Relaxed surfaces of CuHgSiPS2 (C2221)

Miller indices refer to the conventional cell with roughly a = 5.5 Å, b = 15.5 Å, c = 5.5 Å. A slab's termination, or an adsorbate's site, needn't be the most stable one. Unless it was free, the lattice is the bulk crystal's, which may come from another functional.

A (010) slab (4 Cu, 4 Hg, 4 P, 8 S and 4 Si atoms), relaxed in r2SCAN:
24
Lattice="5.5083 0 0 0 5.7039 0 0 0 29.2495" pbc="T T F"
Cu 4.131 0 8.06
S 0.334 1.316 8.114
S 2.421 4.388 8.114
Si 1.377 0 9.438
Hg 4.131 2.852 9.559
P 2.761 1.177 10.81
P 5.501 4.527 10.81
Hg 1.377 2.852 11.986
Si 4.131 0 12.179
S 5.276 1.271 13.454
S 2.986 4.433 13.454
Cu 1.377 0 14.543
Cu 4.131 2.852 14.707
S 2.522 1.581 15.795
S 0.232 4.123 15.795
Si 1.377 2.852 17.07
Hg 4.131 0 17.264
P 0.007 1.675 18.44
P 2.747 4.029 18.44
Hg 1.377 0 19.69
Si 4.131 2.852 19.812
S 3.088 1.536 21.136
S 5.175 4.168 21.136
Cu 1.377 2.852 21.189

A (110) slab (4 Cu, 4 Hg, 4 P, 8 S and 4 Si atoms), relaxed in r2SCAN:
24
Lattice="5.5083 0 0 0 8.1493 0 0 0 25.6423" pbc="T T F"
Hg 4.162 6.457 8.042
S 0.467 4.913 8.066
P 2.471 7.826 8.987
Cu 4.422 3.774 9.409
Si 1.416 5.948 9.749
S 5.308 1.749 9.754
S 2.516 4.243 10.493
Si 4.016 0.314 10.603
P 5.409 6.739 11.247
Cu 1.281 2.455 11.369
S 2.942 1.087 12.285
Hg 4.165 5.009 12.511
Hg 1.411 7.297 13.131
S 0.188 3.069 13.357
Cu 4.035 1.702 14.273
P 2.654 5.567 14.395
Si 1.262 3.843 15.039
S 5.27 8.063 15.15
S 2.554 2.408 15.889
Si 4.17 6.358 15.894
Cu 1.668 0.383 16.233
P 5.225 4.48 16.655
Hg 1.408 5.849 17.601
S 3.221 7.393 17.576

A (130) slab (6 Cu, 6 Hg, 6 P, 12 S and 6 Si atoms), relaxed in r2SCAN:
36
Lattice="5.5083 0 0 0 11.4665 0 0 0 23.984" pbc="T T F"
P 0.021 1.428 6.775
S 5.303 4.915 7.14
S 0.165 8.537 7.305
Hg 4.357 10.926 7.615
Si 4.595 3.107 7.851
Cu 4.344 6.798 7.933
Hg 1.449 0.782 8.731
Cu 1.08 4.642 8.977
S 2.405 6.599 9.025
S 2.935 3.052 9.131
Si 1.297 8.441 9.067
P 2.714 10.206 9.33
P 5.48 8.503 10.917
S 5.229 0.588 11.122
Cu 3.989 2.525 11.149
S 0.144 4.218 11.055
Hg 4.135 6.443 11.104
Si 4.081 10.281 11.149
Cu 1.235 0.429 12.835
Si 1.327 4.14 12.835
S 2.474 2.367 12.862
Hg 1.381 7.978 12.88
S 2.898 10.203 12.929
P 2.726 5.918 13.067
P 5.468 4.215 14.654
Si 4.051 5.979 14.917
S 0.181 11.369 14.853
S 5.159 7.821 14.959
Cu 3.834 9.779 15.007
Hg 4.203 2.172 15.253
Cu 1.59 7.623 16.051
Si 1.841 11.314 16.133
Hg 1.603 3.495 16.369
S 2.919 5.884 16.679
S 2.549 9.506 16.844
P 2.775 1.526 17.209
